Relaxed structures from a DFT study of interstitial H in amorphous In-Ga-Zn oxide (In:Ga:Zn = 3:2:1)

They can include metastable forms and reference structures, such as a clean host or a free molecule. Learned potentials proposed many of the starting structures, and made any amorphous part.

A periodic cell (Ga24HIn36O102Zn12, charge +1), relaxed in HSE06:
175
Lattice="13.0886 0 0 0 13.0886 0 0 0 13.0886" pbc="T T T"
O 5.855 7.872 0.002
O 5.087 2.85 0.101
O 8.295 9.88 0.08
O 2.731 0.579 0.155
O 3.001 10.754 0.176
O 3.778 5.309 0.38
Ga 7.641 8.187 0.361
O 10.584 0.356 0.522
In 12.608 7.32 0.577
O 3.236 8.082 0.599
O 10.774 8.268 0.912
O 0.058 1.07 1.025
In 7.131 11.46 1.137
O 8.005 4.702 1.194
O 11.669 5.401 1.154
O 0.469 9.183 1.211
O 5.417 10.311 1.152
Ga 8.426 2.841 1.35
Zn 4.675 6.814 1.387
O 5.646 0.058 1.463
Ga 1.776 1.45 1.504
O 10.222 3.093 1.486
In 3.729 12.196 1.475
In 4.229 3.769 1.749
O 2.165 3.236 1.834
O 10.955 10.851 1.793
Zn 11.548 1.784 1.907
In 0.732 4.732 1.861
O 7.889 7.516 2.102
Zn 2.12 8.404 2.175
Zn 10.146 12.49 2.292
O 0.802 6.739 2.405
O 5.502 5.356 2.472
Ga 7.272 5.793 2.532
O 2.842 0.56 2.689
O 8.325 11.956 2.693
In 9.881 8.07 2.795
In 12.607 10.148 2.815
O 7.668 2.211 2.889
In 10.662 4.533 2.869
Zn 4.955 9.613 2.933
Zn 5.947 1.249 3.024
O 12.527 3.634 3.089
O 4.09 7.914 3.124
O 3.703 11.106 3.314
O 11.186 0.594 3.413
O 4.641 2.687 3.59
O 10.245 6.266 3.793
O 1.249 9.127 3.789
O 0.461 11.728 3.804
O 11.265 9.073 3.999
O 0.847 1.627 4.11
O 6.288 10.469 4.122
Ga 12.772 0.225 4.185
O 7.465 5.31 4.297
Ga 7.685 12.037 4.412
In 2.961 1.511 4.506
In 0.732 7.147 4.466
O 6.029 13.036 4.51
Ga 8.426 2.216 4.62
O 9.795 3.492 4.558
Ga 0.401 3.341 4.686
O 1.127 5.067 4.726
In 5.73 4.178 4.805
Ga 4.029 7.226 4.83
O 8.741 8.285 4.812
In 2.127 10.79 4.779
Ga 4.768 11.697 4.839
O 3.97 5.342 4.852
O 8.734 0.426 5.045
In 8.909 6.262 5.445
O 6.853 2.564 5.531
In 6.96 9.105 5.492
O 3.218 12.765 5.495
O 2.453 7.52 5.722
O 5.616 7.484 5.719
In 10.219 9.631 5.681
O 4.051 10.264 5.819
O 8.419 10.897 5.755
O 2.218 2.931 5.87
Ga 2.572 4.77 5.881
O 12.38 0.267 6.038
O 12.412 3.278 6.208
Ga 10.611 3.604 6.229
O 12.861 7.494 6.221
In 10.265 0.201 6.433
Zn 6.26 1.021 6.485
O 1.002 10.474 6.569
O 11.095 11.242 6.588
O 9.644 2.234 6.89
O 5.644 4.659 6.93
O 10.17 5.315 6.904
Ga 12.831 11.707 7.133
O 5.993 12.317 7.128
Ga 6.045 6.436 7.209
O 7.854 6.766 7.238
In 1.338 8.558 7.251
In 0.177 1.698 7.38
O 10.329 8.353 7.406
Ga 11.678 7.08 7.526
O 6.745 9.512 7.528
Zn 5 10.423 7.491
Zn 2.996 12.671 7.469
O 2.383 5.285 7.619
In 7.81 11.439 7.835
O 1.086 12.895 7.9
O 4.041 1.164 7.989
O 9.188 12.981 8.199
O 6.683 1.779 8.432
Ga 6.123 3.6 8.402
Zn 0.688 4.805 8.473
O 11.664 1.169 8.585
Ga 9.373 5.157 8.678
O 12.19 5.814 8.718
In 8.189 8.295 8.659
O 12.74 8.402 8.744
In 8.777 2.119 8.819
O 0.962 2.946 8.837
O 7.84 4.134 8.765
O 5.349 6.966 8.799
O 2.674 8.421 8.825
O 3.862 11.293 8.779
O 9.104 10.184 9.027
O 12.197 11.425 9.02
In 2.988 2.528 9.143
In 3.343 6.385 9.063
In 11.102 9.645 9.134
In 5.39 0.058 9.218
O 10.236 3.746 9.515
O 4.651 3.818 9.504
O 9.422 6.759 9.6
O 6.836 11.773 9.685
In 10.618 12.684 9.773
Ga 3.187 9.931 9.866
In 0.799 12.469 10.012
O 2.303 0.742 10.211
O 1.5 5.676 10.234
In 11.638 2.362 10.271
In 13.006 7.048 10.324
O 9.695 1.326 10.577
O 7.383 8.684 10.563
O 1.665 10.675 10.585
H 9.705 4.077 10.937
In 5.786 7.419 10.927
O 3.992 6.307 11.024
O 12.408 0.466 11.099
O 4.919 0.882 11.11
O 10.797 8.931 11.11
O 4.363 9.224 11.119
In 7.941 10.727 11.058
Ga 9.971 7.306 11.293
O 2.82 3.125 11.353
O 9.857 11.589 11.416
Zn 1.161 4.101 11.538
O 6.506 5.345 11.516
Ga 3.196 1.287 11.688
In 4.674 4.3 11.675
O 11.548 6.395 11.727
O 12.412 3.497 11.772
O 9.585 4.371 11.909
O 0.836 8.018 11.946
Zn 9.131 0.493 12.302
In 2.47 6.643 12.372
O 7.41 12.434 12.433
Ga 8 5.187 12.481
O 8.645 6.939 12.495
In 1.172 10.088 12.538
Ga 11.319 4.717 12.58
O 12.571 11.277 12.575
In 6.147 1.085 12.751
O 7.961 2.019 12.922
In 10.67 10.205 12.923
Ga 12.244 13.058 12.89
O 0.901 5.446 13.006
Ga 4.348 9.438 12.966

A periodic cell (Ga24HIn36O102Zn12, charge +1), relaxed in r2SCAN:
175
Lattice="13.0886 0 0 0 13.0886 0 0 0 13.0886" pbc="T T T"
O 2.791 0.658 0.049
O 5.154 2.929 0.132
O 3.034 10.804 0.239
O 3.764 5.372 0.398
Ga 7.512 8.292 0.359
O 10.623 0.31 0.465
In 12.679 7.294 0.554
O 3.215 8.137 0.629
O 10.726 8.239 0.616
O 0.081 1.33 0.839
O 11.653 5.369 1.077
In 7.139 11.526 1.083
O 8.031 4.75 1.215
O 0.435 9.177 1.216
O 5.506 10.264 1.158
Ga 1.823 1.556 1.341
Ga 8.389 2.856 1.356
O 10.203 3.1 1.357
Zn 4.658 6.861 1.407
O 5.636 0.105 1.461
In 3.699 12.29 1.53
Zn 11.532 1.822 1.807
In 4.253 3.84 1.767
In 0.695 4.71 1.793
O 10.822 10.655 1.849
O 2.179 3.285 1.896
O 7.794 7.656 2.099
Zn 2.137 8.415 2.207
Zn 10.203 12.455 2.259
O 0.79 6.698 2.446
O 5.513 5.433 2.464
Ga 7.292 5.872 2.545
In 9.836 8.255 2.646
O 8.373 11.959 2.635
O 2.615 0.609 2.696
In 10.556 4.534 2.797
In 12.634 10.143 2.845
O 7.704 2.267 2.934
Zn 4.993 9.631 2.946
Zn 6.014 1.289 3.038
O 12.457 3.59 3.011
O 4.078 7.937 3.162
O 11.359 0.567 3.255
O 3.793 11.152 3.318
O 9.994 6.335 3.458
O 4.633 2.687 3.579
O 0.558 11.742 3.716
O 1.278 9.107 3.809
O 11.312 8.987 3.98
O 6.344 10.465 4.133
Ga 12.87 0.222 4.162
O 7.415 5.322 4.3
Ga 7.747 12.049 4.375
O 6.101 13.042 4.436
In 3.009 1.547 4.545
In 0.763 7.098 4.495
O 0.849 1.696 4.637
O 9.802 3.564 4.585
Ga 8.478 2.22 4.733
Ga 0.125 3.416 4.653
In 2.217 10.79 4.742
O 1.148 4.931 4.81
O 8.765 8.328 4.758
O 8.899 0.392 4.901
In 5.751 4.134 4.863
O 3.984 5.304 4.915
Ga 4.032 7.202 4.855
Ga 4.906 11.686 4.953
In 8.921 6.282 5.326
O 3.274 12.744 5.442
O 6.803 2.461 5.524
In 6.97 9.066 5.489
O 5.623 7.444 5.725
In 10.251 9.575 5.676
O 8.51 10.921 5.735
O 2.452 7.435 5.78
O 4.071 10.195 5.807
O 12.309 0.052 5.955
Ga 2.61 4.678 5.958
O 12.306 3.273 6.241
O 12.841 7.522 6.209
O 2.69 2.836 6.281
Ga 10.512 3.681 6.422
O 10.489 5.527 6.437
In 10.263 0.163 6.454
Zn 6.014 1.011 6.535
O 1.074 10.501 6.529
O 9.44 2.228 6.721
O 11.127 11.012 6.851
O 5.951 12.152 6.887
O 5.798 4.603 7.01
In 0.181 1.642 7.168
Ga 6.106 6.411 7.216
O 7.897 6.786 7.175
Ga 11.521 6.836 7.25
Ga 12.876 11.665 7.152
In 1.322 8.581 7.263
Zn 3.044 12.579 7.383
O 10.321 8.274 7.451
O 6.761 9.462 7.527
Zn 4.992 10.315 7.506
O 2.331 5.166 7.703
O 4.186 1.05 7.811
In 7.779 11.4 7.765
O 1.153 12.935 7.792
O 9.154 12.949 8.192
O 11.602 1.093 8.342
O 6.655 1.711 8.403
Ga 6.118 3.539 8.522
In 2.95 2.587 8.611
Zn 0.564 4.845 8.571
In 8.285 8.243 8.634
In 8.745 2.002 8.725
O 0.78 2.932 8.777
O 10.431 3.685 8.85
O 12.122 6.01 8.762
O 5.349 6.927 8.783
O 2.753 8.459 8.795
O 12.929 8.675 8.796
O 3.88 11.302 8.761
In 3.317 6.393 9.037
In 11.152 9.72 8.952
O 9.11 10.193 9.026
O 12.319 11.507 9.069
O 7.773 3.93 9.25
In 5.326 0.033 9.273
H 10.457 6.576 9.408
O 4.542 3.743 9.467
O 6.798 11.755 9.607
In 10.689 12.727 9.736
Ga 9.289 4.739 9.82
O 9.542 6.623 9.765
Ga 3.196 9.948 9.873
In 0.925 12.569 9.937
O 2.41 0.915 9.994
In 11.757 2.442 9.98
O 1.437 5.778 10.211
In 13.012 7.269 10.293
O 9.788 1.424 10.503
O 7.392 8.669 10.485
O 1.754 10.801 10.636
In 5.78 7.435 10.884
O 12.491 0.577 10.976
O 3.981 6.316 10.995
In 7.959 10.736 10.984
O 4.923 0.97 11.092
O 10.883 9.058 11.063
O 4.364 9.257 11.132
O 9.853 11.705 11.381
O 2.758 3.256 11.521
Zn 1.109 4.189 11.489
O 6.483 5.378 11.515
Ga 3.182 1.455 11.554
O 12.349 3.601 11.579
In 4.633 4.325 11.675
O 9.509 4.526 11.699
O 11.601 6.464 11.729
Ga 10.141 7.6 11.888
O 0.901 8.118 11.943
Zn 9.155 0.567 12.231
In 2.493 6.701 12.355
O 7.398 12.486 12.354
Ga 11.226 4.73 12.474
Ga 7.974 5.24 12.509
O 8.532 7.029 12.506
In 1.207 10.161 12.57
In 6.136 1.134 12.742
O 12.64 11.421 12.677
Ga 12.307 0.141 12.777
In 10.734 10.4 12.849
O 7.98 2.043 12.902
O 0.901 5.527 12.99
O 5.772 7.89 13.044
Ga 4.364 9.472 12.987
O 8.293 9.924 13.083

A periodic cell (Ga24HIn36O102Zn12, charge +1), relaxed in HSE06:
175
Lattice="13.0886 0 0 0 13.0886 0 0 0 13.0886" pbc="T T T"
O 2.789 0.661 0.051
O 5.161 2.935 0.114
O 3.02 10.8 0.247
O 3.763 5.37 0.38
Ga 7.502 8.298 0.369
O 10.625 0.308 0.47
In 12.694 7.301 0.56
O 3.21 8.135 0.621
O 10.733 8.231 0.653
O 0.087 1.294 0.87
O 11.661 5.389 1.081
In 7.123 11.525 1.077
O 8.027 4.747 1.22
O 0.433 9.176 1.213
O 5.501 10.262 1.151
Ga 1.831 1.561 1.344
Ga 8.397 2.861 1.347
O 5.62 0.098 1.441
O 10.209 3.103 1.369
Zn 4.655 6.864 1.393
In 3.687 12.292 1.52
In 4.266 3.844 1.744
Zn 11.523 1.801 1.807
In 0.717 4.725 1.795
O 10.871 10.704 1.819
O 2.19 3.298 1.862
O 7.799 7.642 2.098
Zn 2.132 8.42 2.206
Zn 10.191 12.456 2.274
O 5.516 5.438 2.43
O 0.799 6.698 2.461
Ga 7.289 5.86 2.555
O 8.354 11.933 2.63
O 2.649 0.624 2.687
In 9.829 8.197 2.659
In 10.583 4.537 2.786
In 12.628 10.146 2.842
O 7.698 2.244 2.906
Zn 4.981 9.645 2.941
Zn 5.997 1.283 3.023
O 12.483 3.639 3.025
O 4.079 7.946 3.159
O 11.354 0.571 3.279
O 3.765 11.156 3.312
O 9.955 6.297 3.472
O 4.642 2.707 3.561
O 1.255 9.121 3.801
O 0.523 11.743 3.76
O 11.263 9.015 3.948
O 6.325 10.457 4.147
Ga 12.872 0.247 4.185
O 7.393 5.319 4.312
Ga 7.714 12.025 4.364
O 6.078 13.031 4.424
In 3.027 1.554 4.539
O 9.793 3.52 4.524
In 0.805 7.097 4.503
O 0.885 1.711 4.583
Ga 8.457 2.195 4.685
Ga 0.18 3.42 4.651
In 2.194 10.787 4.749
O 1.196 4.935 4.816
O 8.757 8.311 4.779
O 8.863 0.377 4.885
In 5.744 4.122 4.885
O 4.025 5.342 4.932
Ga 4.05 7.23 4.858
Ga 4.867 11.696 4.925
In 8.888 6.281 5.345
O 3.263 12.76 5.442
O 6.81 2.456 5.512
In 6.981 9.081 5.5
O 5.629 7.476 5.745
In 10.243 9.57 5.671
O 8.499 10.911 5.724
O 2.466 7.511 5.753
O 4.049 10.236 5.811
O 12.308 0.137 5.987
Ga 2.658 4.686 5.961
O 2.822 2.862 6.247
O 12.326 3.273 6.216
O 12.854 7.494 6.201
Ga 10.528 3.657 6.288
In 10.24 0.111 6.391
O 10.466 5.5 6.419
Zn 6.038 1.006 6.547
O 1.048 10.494 6.533
O 9.502 2.212 6.713
O 11.116 11.085 6.725
O 5.99 12.159 6.907
O 5.828 4.609 7.019
Ga 12.857 11.676 7.135
Ga 6.103 6.421 7.224
O 7.893 6.8 7.19
Ga 11.518 6.81 7.228
In 0.118 1.658 7.258
In 1.302 8.58 7.266
O 10.356 8.281 7.438
Zn 3.03 12.576 7.392
O 6.778 9.475 7.527
Zn 5.009 10.348 7.491
O 2.332 5.289 7.654
O 4.206 1.014 7.837
In 7.799 11.398 7.768
O 1.127 12.927 7.805
O 9.177 12.949 8.156
O 6.684 1.714 8.397
O 11.62 1.119 8.463
Ga 6.131 3.535 8.527
Zn 0.601 4.852 8.534
In 2.99 2.539 8.608
In 8.279 8.25 8.638
In 8.777 2.022 8.699
O 0.907 2.957 8.698
O 12.136 5.997 8.737
O 5.34 6.933 8.787
O 2.729 8.476 8.792
O 12.928 8.652 8.824
O 3.893 11.299 8.769
O 10.41 3.654 8.966
In 3.31 6.433 9.035
In 11.16 9.675 9.005
O 9.138 10.176 9.012
O 12.269 11.487 9.035
In 5.359 0.016 9.277
O 7.769 3.928 9.263
H 10.446 6.563 9.395
O 4.553 3.707 9.465
O 6.836 11.756 9.611
O 9.537 6.617 9.748
In 10.655 12.701 9.723
Ga 9.267 4.746 9.855
Ga 3.185 9.961 9.871
In 0.889 12.566 9.936
O 2.382 0.898 10.006
In 11.649 2.405 10.118
O 1.437 5.762 10.209
In 13.019 7.227 10.292
O 9.734 1.372 10.509
O 7.376 8.676 10.472
O 1.738 10.81 10.632
In 5.772 7.44 10.886
O 12.477 0.549 11.012
O 3.972 6.319 10.985
In 7.958 10.723 10.996
O 4.919 0.934 11.092
O 10.859 9.067 11.103
O 4.344 9.259 11.133
O 9.844 11.684 11.377
Ga 3.179 1.437 11.547
O 2.77 3.241 11.525
Zn 1.123 4.184 11.491
O 6.473 5.392 11.528
O 12.352 3.6 11.619
In 4.626 4.326 11.664
O 9.502 4.554 11.734
O 11.598 6.475 11.732
Ga 10.149 7.61 11.942
O 0.897 8.107 11.938
Zn 9.137 0.539 12.245
In 2.497 6.702 12.354
O 7.385 12.475 12.36
Ga 11.23 4.751 12.486
Ga 7.96 5.262 12.525
O 8.527 7.045 12.514
In 1.208 10.148 12.561
In 6.128 1.133 12.735
O 12.65 11.4 12.665
Ga 12.314 0.112 12.805
O 7.971 2.02 12.919
In 10.742 10.414 12.855
O 0.906 5.539 12.996
O 5.771 7.9 13.035
Ga 4.353 9.474 12.983
O 8.276 9.924 13.086

A periodic cell (Ga24HIn36O102Zn12, charge +1), relaxed in r2SCAN:
175
Lattice="13.0886 0 0 0 13.0886 0 0 0 13.0886" pbc="T T T"
O 2.834 0.663 0.046
O 8.312 9.93 0.049
O 5.163 2.928 0.13
O 3.025 10.814 0.196
O 10.645 0.396 0.447
O 3.739 5.358 0.379
Ga 7.602 8.257 0.363
In 12.597 7.317 0.529
O 3.228 8.136 0.605
O 0.107 1.272 0.818
O 10.768 8.317 0.806
O 11.645 5.328 1.05
O 5.466 10.319 1.134
In 7.152 11.517 1.117
O 8.02 4.737 1.187
O 0.475 9.175 1.199
Ga 1.835 1.542 1.329
Ga 8.369 2.848 1.389
O 10.179 3.069 1.413
Zn 4.648 6.858 1.364
O 5.649 0.111 1.493
In 3.711 12.278 1.502
Zn 11.574 1.826 1.764
In 4.228 3.823 1.751
In 0.683 4.722 1.772
O 10.963 10.87 1.789
O 2.161 3.28 1.874
O 7.834 7.606 2.121
Zn 2.105 8.382 2.191
Zn 10.215 12.553 2.261
O 5.467 5.425 2.442
Ga 7.235 5.85 2.493
O 0.773 6.694 2.453
O 8.39 12.026 2.645
O 2.634 0.607 2.689
In 9.869 8.168 2.701
In 10.583 4.498 2.804
In 12.637 10.162 2.807
Zn 4.971 9.611 2.895
O 7.703 2.306 2.997
O 12.483 3.575 3.013
Zn 6.036 1.289 3.062
O 4.052 7.937 3.142
O 11.363 0.658 3.293
O 3.766 11.134 3.296
O 4.639 2.683 3.574
O 10.293 6.329 3.557
O 0.573 11.751 3.717
O 1.247 9.092 3.812
O 11.248 9.112 3.97
O 6.348 10.461 4.046
Ga 12.871 0.222 4.163
O 7.383 5.35 4.26
Ga 7.776 12.09 4.385
In 3.015 1.533 4.542
In 0.702 7.083 4.505
O 6.102 13.038 4.481
O 0.853 1.692 4.694
Ga 0.115 3.416 4.672
O 9.74 3.734 4.689
In 2.198 10.765 4.747
Ga 8.507 2.282 4.816
In 5.741 4.125 4.843
O 1.144 4.925 4.847
Ga 3.998 7.218 4.834
O 8.9 0.428 4.945
O 3.989 5.325 4.896
O 8.772 8.176 4.863
Ga 4.88 11.669 4.856
In 9.033 6.082 5.229
In 6.995 9.088 5.411
O 3.286 12.725 5.435
O 6.808 2.487 5.582
O 5.616 7.475 5.696
In 10.242 9.541 5.708
O 8.488 10.887 5.701
O 2.422 7.423 5.778
O 4.123 10.196 5.782
Ga 2.637 4.667 5.949
O 12.321 0.018 5.957
O 12.755 7.506 6.212
O 2.757 2.827 6.263
O 12.309 3.264 6.268
In 10.293 0.179 6.476
O 1.067 10.467 6.536
Zn 6.02 1.012 6.557
O 9.464 2.236 6.729
Ga 10.566 3.71 6.677
O 10.388 5.547 6.667
O 11.11 10.999 6.879
O 5.717 4.624 6.988
O 6.023 12.17 6.98
In 0.227 1.612 7.143
Ga 5.935 6.439 7.18
Ga 12.873 11.64 7.157
O 7.834 6.531 7.284
In 1.266 8.541 7.26
Ga 11.494 6.872 7.406
Zn 3.076 12.566 7.385
O 10.248 8.289 7.491
O 6.833 9.379 7.488
Zn 5.065 10.333 7.472
O 2.431 5.113 7.718
O 4.239 1.04 7.804
H 8.034 5.705 7.784
In 7.825 11.385 7.787
O 1.177 12.901 7.782
O 9.174 12.958 8.207
O 11.632 1.084 8.33
O 6.692 1.773 8.478
Ga 6.164 3.594 8.505
Zn 0.657 4.788 8.532
In 3.015 2.588 8.606
In 8.766 2.021 8.732
O 12.239 5.895 8.748
In 8.297 8.248 8.677
O 3.915 11.267 8.732
O 0.848 2.881 8.755
O 10.505 3.672 8.794
O 5.325 6.988 8.781
O 2.692 8.438 8.799
O 12.822 8.562 8.755
O 7.902 4.156 8.922
In 11.137 9.732 8.983
In 3.307 6.406 9.074
O 9.104 10.217 9.064
O 12.334 11.494 9.074
In 5.367 0.012 9.272
O 4.606 3.752 9.482
O 6.813 11.721 9.632
Ga 9.428 4.866 9.718
O 9.425 6.708 9.739
Ga 3.212 9.929 9.843
In 10.704 12.725 9.756
In 0.947 12.556 9.932
O 2.462 0.876 9.971
In 11.813 2.421 9.972
O 1.496 5.754 10.229
In 13.004 7.181 10.281
O 9.81 1.455 10.493
O 7.426 8.678 10.556
O 1.771 10.777 10.6
In 5.805 7.44 10.915
O 12.514 0.574 10.964
O 4.015 6.327 11.017
In 7.981 10.757 11.031
O 4.957 0.95 11.091
O 10.806 9.054 11.059
O 4.38 9.242 11.113
Ga 9.971 7.461 11.387
O 9.871 11.723 11.414
Ga 3.213 1.432 11.535
O 2.786 3.233 11.48
O 12.373 3.621 11.54
Zn 1.143 4.168 11.501
O 6.518 5.359 11.484
O 9.544 4.526 11.604
In 4.65 4.326 11.675
O 11.556 6.5 11.716
O 0.872 8.103 11.91
Zn 9.168 0.584 12.238
In 2.473 6.703 12.339
Ga 11.243 4.758 12.426
O 7.413 12.489 12.39
Ga 8.02 5.221 12.469
In 1.201 10.143 12.534
O 8.635 6.994 12.554
O 12.624 11.379 12.556
Ga 12.301 0.085 12.762
In 6.142 1.125 12.761
O 7.981 2.051 12.918
In 10.718 10.305 12.88
O 0.876 5.533 12.968
Ga 4.357 9.486 12.963
O 5.832 7.895 13.076

A periodic cell (Ga24HIn36O102Zn12, charge +1), relaxed in HSE06:
175
Lattice="13.0886 0 0 0 13.0886 0 0 0 13.0886" pbc="T T T"
O 2.821 0.666 0.04
O 5.168 2.936 0.107
O 8.295 9.928 0.056
O 3.001 10.806 0.208
O 3.74 5.361 0.365
Ga 7.583 8.264 0.375
O 10.633 0.363 0.478
In 12.612 7.325 0.517
O 3.22 8.134 0.598
O 10.775 8.302 0.798
O 0.104 1.217 0.877
O 11.659 5.368 1.065
O 5.453 10.322 1.126
In 7.131 11.518 1.104
O 8.028 4.736 1.203
O 0.462 9.167 1.202
Ga 1.839 1.543 1.332
Ga 8.392 2.852 1.373
O 10.202 3.082 1.401
Zn 4.652 6.862 1.352
O 5.629 0.103 1.464
In 3.695 12.281 1.486
In 4.247 3.832 1.726
Zn 11.554 1.795 1.787
O 2.175 3.289 1.839
In 0.715 4.74 1.773
O 10.958 10.841 1.808
O 7.832 7.609 2.125
Zn 2.099 8.386 2.187
Zn 10.2 12.517 2.29
O 5.49 5.435 2.402
Ga 7.252 5.845 2.515
O 0.795 6.691 2.473
O 8.359 11.987 2.639
O 2.678 0.622 2.676
In 9.872 8.15 2.675
In 10.616 4.516 2.78
In 12.628 10.148 2.826
Zn 4.963 9.635 2.891
Zn 6.014 1.277 3.036
O 7.705 2.261 2.95
O 12.511 3.628 3.025
O 4.066 7.953 3.136
O 11.355 0.633 3.323
O 3.735 11.141 3.291
O 4.659 2.705 3.544
O 10.142 6.296 3.534
O 1.234 9.107 3.805
O 0.528 11.744 3.774
O 11.219 9.081 3.961
O 6.331 10.469 4.066
Ga 12.879 0.248 4.195
O 7.381 5.319 4.278
Ga 7.722 12.048 4.37
In 3.043 1.543 4.53
In 0.765 7.081 4.516
O 6.068 13.034 4.476
O 0.905 1.703 4.622
O 9.763 3.618 4.581
Ga 8.475 2.223 4.733
Ga 0.2 3.414 4.655
O 1.209 4.926 4.845
Ga 4.028 7.251 4.831
In 2.176 10.763 4.757
Ga 4.828 11.691 4.829
O 8.856 0.391 4.908
In 5.731 4.11 4.863
O 4.034 5.371 4.888
O 8.739 8.207 4.895
In 8.958 6.161 5.263
In 6.98 9.126 5.445
O 3.265 12.744 5.441
O 6.826 2.482 5.563
O 2.451 7.515 5.747
O 5.632 7.503 5.719
In 10.233 9.537 5.702
O 8.479 10.888 5.705
O 4.117 10.24 5.793
Ga 2.705 4.682 5.944
O 12.318 0.123 6.003
O 2.938 2.867 6.209
O 12.341 3.267 6.222
O 12.793 7.465 6.212
Ga 10.559 3.666 6.345
In 10.255 0.089 6.385
O 1.045 10.464 6.54
Zn 6.056 1.019 6.58
O 10.387 5.491 6.571
O 9.541 2.196 6.696
O 11.109 11.075 6.727
O 5.719 4.633 6.987
O 6.073 12.194 7.033
Ga 12.861 11.658 7.139
Ga 5.935 6.444 7.189
In 0.136 1.638 7.266
O 7.837 6.525 7.316
In 1.263 8.544 7.266
Ga 11.493 6.809 7.351
Zn 3.06 12.582 7.403
O 10.295 8.268 7.471
O 6.848 9.397 7.511
Zn 5.077 10.38 7.474
O 2.429 5.272 7.65
O 4.279 1.013 7.829
H 8 5.691 7.831
In 7.856 11.383 7.804
O 1.148 12.9 7.8
O 9.213 12.958 8.164
O 11.656 1.123 8.503
O 6.758 1.807 8.476
Ga 6.183 3.609 8.506
Zn 0.694 4.807 8.479
In 3.076 2.548 8.591
O 1.015 2.928 8.638
In 8.836 2.057 8.685
O 12.243 5.882 8.714
In 8.305 8.249 8.686
O 5.322 6.992 8.787
O 2.692 8.473 8.793
O 12.862 8.561 8.795
O 3.926 11.283 8.751
O 7.873 4.266 8.89
O 10.429 3.625 8.966
In 11.163 9.67 9.036
O 9.151 10.194 9.039
O 12.279 11.473 9.034
In 3.299 6.456 9.072
In 5.415 13.084 9.278
O 4.622 3.722 9.479
O 6.866 11.725 9.647
Ga 9.383 4.881 9.766
O 9.423 6.724 9.761
Ga 3.193 9.958 9.85
In 10.666 12.687 9.75
In 0.901 12.569 9.933
O 2.429 0.871 9.978
In 11.64 2.384 10.17
O 1.492 5.743 10.219
In 13.002 7.138 10.274
O 9.729 1.371 10.517
O 7.407 8.689 10.54
O 1.745 10.802 10.606
In 5.793 7.45 10.915
O 12.489 0.53 11.031
O 4.002 6.336 11.006
In 7.984 10.738 11.049
O 4.95 0.918 11.088
O 10.801 9.041 11.084
O 4.356 9.255 11.117
Ga 9.973 7.452 11.413
O 9.868 11.677 11.419
Ga 3.205 1.42 11.524
O 2.794 3.225 11.491
Zn 1.148 4.166 11.496
O 6.5 5.378 11.508
O 12.37 3.606 11.621
In 4.638 4.33 11.662
O 9.524 4.557 11.659
O 11.56 6.491 11.713
O 0.867 8.092 11.902
Zn 9.145 0.535 12.266
In 2.475 6.705 12.338
O 7.396 12.475 12.391
Ga 11.235 4.773 12.459
Ga 7.994 5.247 12.499
In 1.191 10.128 12.531
O 8.617 7.012 12.563
O 12.611 11.338 12.6
In 6.134 1.129 12.747
Ga 12.296 0.039 12.816
O 7.973 2.025 12.935
In 10.716 10.29 12.899
O 0.883 5.545 12.973
Ga 4.34 9.49 12.961
O 5.824 7.912 13.063
